Relaxed structures: Cmcm BaPd(010) on Fm-3m K2S(111)

6 cells of BaPd(010) on 5 of K2S(111), with [001] along [1-21]; the film is strained by −1.2% and −2.2% in the plane and +2.6% along its normal. The learned potential PET-MAD placed the film on the substrate, for up to three pairs of terminations. DFT then relaxed up to 6 Å on each side of the interface, with the rest of the substrate held and the rest of the film rigid, and the same atoms of each slab alone.

The interface (24 Ba, 50 K, 24 Pd and 25 S atoms), relaxed in r2SCAN+rVV10:
123
Lattice="0 9.0208 0 -13.0204 -4.5104 0 0 0 44.8" pbc="T T F"
K -10.413 -3.002 7.044
K -13.017 1.509 7.044
K -7.809 1.509 7.044
K -2.6 1.509 7.044
K -5.205 6.019 7.044
S -13.014 -1.498 8.096
S -7.806 -1.498 8.096
S -10.41 3.012 8.096
S -5.202 3.012 8.096
S -2.598 7.523 8.096
K -13.01 -4.501 9.177
K -10.406 0.009 9.177
K -5.197 0.009 9.177
K -7.801 4.52 9.177
K -2.593 4.52 9.177
K -7.817 -1.505 11.297
K -10.421 3.005 11.297
K -5.213 3.005 11.297
K -0.004 3.005 11.297
K -2.608 7.516 11.297
S -10.416 0 12.339
S -5.208 0 12.339
S 0 0 12.339
S -7.812 4.51 12.339
S -2.604 4.51 12.339
K -10.416 -3.007 13.402
K -7.812 1.503 13.402
K -2.604 1.504 13.402
K -5.208 6.014 13.402
K 0 6.014 13.402
K -10.416 0 15.528
K -5.208 0 15.528
K 0 0 15.528
K -7.812 4.51 15.528
K -2.604 4.51 15.528
S -10.416 -3.007 16.591
S -7.812 1.503 16.591
S -2.604 1.504 16.591
S -5.208 6.014 16.591
S 0 6.014 16.591
K -7.812 -1.503 17.654
K -10.416 3.007 17.654
K -5.208 3.007 17.654
K 0 3.007 17.654
K -2.604 7.517 17.654
K -10.416 -3.007 19.78
K -7.812 1.503 19.78
K -2.604 1.504 19.78
K -5.208 6.014 19.78
K 0 6.014 19.78
S -7.812 -1.503 20.844
S -10.416 3.007 20.844
S -5.208 3.007 20.844
S 0 3.007 20.844
S -2.604 7.517 20.844
K -10.428 -0.001 21.859
K -5.224 0 21.858
K -0.003 0.005 21.901
K -7.798 4.512 21.866
K -2.586 4.51 21.858
K -7.805 -1.51 23.998
K -10.423 3.038 23.987
K -5.211 3.015 23.982
K -2.588 7.547 23.985
K -13.017 -1.553 24.063
S -10.449 0.012 25.012
S -5.302 0.006 25.027
S -2.539 4.522 25.009
S -7.719 4.512 25.053
S -0.016 9.003 25.153
K -10.266 -2.904 25.912
K -7.961 1.567 25.93
K -2.812 1.61 25.914
K -5.012 6.092 25.919
K -12.991 1.531 25.96
Ba -6.152 -0.298 28.343
Ba -10.667 -0.286 28.38
Ba -6.658 4.2 28.354
Ba -2.157 4.222 28.369
Ba -1.832 -0.395 28.468
Ba -10.863 4.075 28.533
Pd -8.637 -2.567 29.285
Pd -8.544 1.888 29.329
Pd -4.15 1.937 29.267
Pd -4.24 6.419 29.297
Pd -12.88 -2.549 29.351
Pd -12.904 1.841 29.405
Pd -8.503 -0.343 30.941
Pd -4.148 -0.325 30.922
Pd -4.283 4.176 30.915
Pd -12.906 -0.353 31.018
Pd -12.889 4.168 31.025
Pd -8.613 4.179 30.956
Ba -6.362 1.919 31.738
Ba -6.402 6.438 31.732
Ba -10.722 -2.565 31.771
Ba -10.704 1.873 31.823
Ba -2.055 1.942 31.755
Ba -2.081 6.399 31.799
Ba -12.898 -0.342 34.416
Ba -8.558 -0.342 34.416
Ba -4.218 -0.342 34.416
Ba -12.898 4.169 34.416
Ba -8.558 4.169 34.416
Ba -4.218 4.169 34.416
Pd -10.722 -2.593 35.259
Pd -10.722 1.917 35.259
Pd -6.382 1.917 35.259
Pd -2.042 1.917 35.259
Pd -6.382 6.428 35.259
Pd -2.042 6.428 35.259
Pd -10.73 -0.336 36.834
Pd -6.39 -0.336 36.834
Pd -2.05 -0.336 36.834
Pd -10.73 4.174 36.834
Pd -6.39 4.174 36.834
Pd -2.05 4.174 36.834
Ba -12.896 -2.593 37.808
Ba -8.556 -2.593 37.808
Ba -12.896 1.917 37.808
Ba -8.556 1.917 37.808
Ba -4.216 1.917 37.808
Ba -4.216 6.428 37.808

The strained slab of Cmcm BaPd(010) alone (24 Ba and 24 Pd atoms), relaxed in r2SCAN+rVV10:
48
Lattice="0 9.0208 0 -13.0204 -4.5104 0 0 0 23.04" pbc="T T F"
Ba -10.729 -0.334 6.81
Ba -6.387 -0.337 6.814
Ba -2.048 -0.342 6.807
Ba -10.729 4.177 6.805
Ba -6.386 4.172 6.815
Ba -2.05 4.166 6.807
Pd -12.91 -2.597 7.779
Pd -8.563 -2.588 7.79
Pd -12.902 1.917 7.776
Pd -8.569 1.924 7.795
Pd -4.223 1.919 7.79
Pd -4.221 6.432 7.784
Pd -12.899 -0.34 9.358
Pd -8.559 -0.333 9.373
Pd -4.218 -0.338 9.372
Pd -12.892 4.17 9.362
Pd -8.558 4.178 9.372
Pd -4.22 4.178 9.365
Ba -10.732 -2.591 10.196
Ba -10.736 1.925 10.197
Ba -6.386 1.921 10.2
Ba -2.045 1.917 10.197
Ba -6.388 6.429 10.204
Ba -2.047 6.425 10.195
Ba -12.899 -0.34 12.842
Ba -8.559 -0.34 12.842
Ba -4.219 -0.34 12.842
Ba -12.899 4.17 12.842
Ba -8.559 4.17 12.842
Ba -4.219 4.17 12.842
Pd -10.724 -2.592 13.686
Pd -10.724 1.919 13.686
Pd -6.383 1.919 13.686
Pd -2.043 1.919 13.686
Pd -6.383 6.429 13.686
Pd -2.043 6.429 13.686
Pd -10.731 -0.335 15.261
Pd -6.391 -0.335 15.261
Pd -2.051 -0.335 15.261
Pd -10.731 4.175 15.261
Pd -6.391 4.176 15.261
Pd -2.051 4.176 15.261
Ba -12.897 -2.592 16.235
Ba -8.557 -2.592 16.235
Ba -12.897 1.919 16.235
Ba -8.557 1.919 16.235
Ba -4.217 1.919 16.235
Ba -4.217 6.429 16.235
